Relaxed crystal structures

Cu4NiO5 (Imm2), relaxed in r2SCAN:
{"group": "Imm2", "cell": {"a": 15.541, "b": 3.945, "c": 3.216}, "sites": [["Ni", "2a", 0, 0, 0], ["Cu", "4c", 0.402, 0, 0.0452], ["Cu", "4c", 0.2011, 0, 0.1573], ["O", "2b", 0, 0.5, 0.9017], ["O", "4c", 0.0919, 0, 0.4731], ["O", "4c", 0.2945, 0, 0.75]]}

Cu4NiO5 (C2), relaxed in r2SCAN:
{"group": "C2", "cell": {"a": 4.798, "b": 3.237, "c": 12.722, "beta": 87.3}, "sites": [["Ni", "2a", 0, 0, 0], ["Cu", "4c", 0.3521, 0.1572, 0.1952], ["Cu", "4c", 0.7823, 0.1448, 0.3982], ["O", "4c", 0.6462, -0.0343, 0.0902], ["O", "4c", 0.0649, 0.3574, 0.2963], ["O", "2b", 0, 0.4326, 0.5]]}

Cu3NiO4 (P-1), relaxed in r2SCAN:
{"group": "P-1", "cell": {"a": 4.898, "b": 3.18, "c": 5.135, "alpha": 96.91, "beta": 100.91, "gamma": 93.08}, "sites": [["Ni", "1a", 0, 0, 0], ["Cu", "1e", 0.5, 0.5, 0], ["Cu", "1g", 0, 0.5, 0.5], ["Cu", "1f", 0.5, 0, 0.5], ["O", "2i", 0.7197, 0.1566, 0.2427], ["O", "2i", 0.2189, 0.6068, 0.2269]]}

CuNiO2 (P21/m), relaxed in r2SCAN:
{"group": "P2_1/m", "cell": {"a": 6.22, "b": 4.048, "c": 3.061, "beta": 99.79}, "sites": [["Cu", "2e", 0.132, 0.25, 0.2298], ["Ni", "2e", 0.3791, 0.75, 0.7367], ["O", "2e", 0.1483, 0.75, 0.1584], ["O", "2e", 0.3909, 0.25, 0.6779]]}

Cu2NiO3 (C2), relaxed in r2SCAN:
{"group": "C2", "cell": {"a": 4.884, "b": 3.124, "c": 7.623, "beta": 82.35}, "sites": [["Ni", "2a", 0, 0, 0], ["Cu", "4c", 0.3096, 0.1611, 0.3296], ["O", "4c", 0.6263, -0.0256, 0.1525], ["O", "2b", 0, 0.3584, 0.5]]}

Cu2NiO3 (C2/m), relaxed in r2SCAN:
{"group": "C2/m", "cell": {"a": 5.526, "b": 8.42, "c": 5.558, "beta": 116.69}, "sites": [["Cu", "2a", 0, 0, 0], ["Ni", "4g", 0, 0.3337, 0], ["Cu", "2c", 0, 0, 0.5], ["Cu", "4h", 0, 0.3323, 0.5], ["O", "4i", 0.454, 0, 0.2439], ["O", "8j", 0.4181, 0.3344, 0.2241]]}

Cu2NiO3 (P-1), relaxed in r2SCAN:
{"group": "P-1", "cell": {"a": 5.163, "b": 4.942, "c": 5.647, "alpha": 102.82, "beta": 106.6, "gamma": 114.66}, "sites": [["Cu", "1a", 0, 0, 0], ["Ni", "2i", 0.6677, 0.3295, 0.0017], ["Cu", "1b", 0, 0, 0.5], ["Cu", "2i", 0.6626, 0.3334, 0.5078], ["O", "2i", 0.4118, 0.4136, 0.2255], ["O", "2i", 0.7344, 0.0896, 0.2466], ["O", "2i", 0.0797, 0.7555, 0.2231]]}

Cu3Ni2O5 (P1), relaxed in r2SCAN:
{"group": "P1", "cell": {"a": 2.861, "b": 2.955, "c": 12.541, "alpha": 88.64, "beta": 93.25, "gamma": 64.31}, "sites": [["Ni", "1a", 0, 0, 0], ["Ni", "1a", 0.4079, 0.0375, 0.6027], ["Cu", "1a", 0.2909, 0.4839, 0.1991], ["Cu", "1a", 0.8019, 0.8725, 0.404], ["Cu", "1a", 0.7034, 0.52, 0.8013], ["O", "1a", 0.7171, 0.6026, 0.0914], ["O", "1a", 0.8675, 0.3615, 0.3027], ["O", "1a", 0.7379, 0.3766, 0.5103], ["O", "1a", 0.1216, 0.6461, 0.694], ["O", "1a", 0.2835, 0.3976, 0.9084]]}

Cu4Ni3O7 (P1), relaxed in r2SCAN:
{"group": "P1", "cell": {"a": 2.846, "b": 2.976, "c": 17.597, "alpha": 85.68, "beta": 87.39, "gamma": 63.77}, "sites": [["Ni", "1a", 0, 0, 0], ["Ni", "1a", 0.1681, 0.0511, 0.4313], ["Ni", "1a", 0.5807, 0.0321, 0.7157], ["Cu", "1a", 0.2009, 0.4953, 0.1425], ["Cu", "1a", 0.632, 0.8982, 0.2896], ["Cu", "1a", 0.3726, 0.5459, 0.5735], ["Cu", "1a", 0.7903, 0.5161, 0.8578], ["O", "1a", 0.6773, 0.6002, 0.0653], ["O", "1a", 0.7216, 0.3988, 0.217], ["O", "1a", 0.5328, 0.4001, 0.3654], ["O", "1a", 0.8437, 0.6565, 0.4965], ["O", "1a", 0.9029, 0.4316, 0.6503], ["O", "1a", 0.2585, 0.6325, 0.7811], ["O", "1a", 0.3221, 0.3996, 0.9345]]}
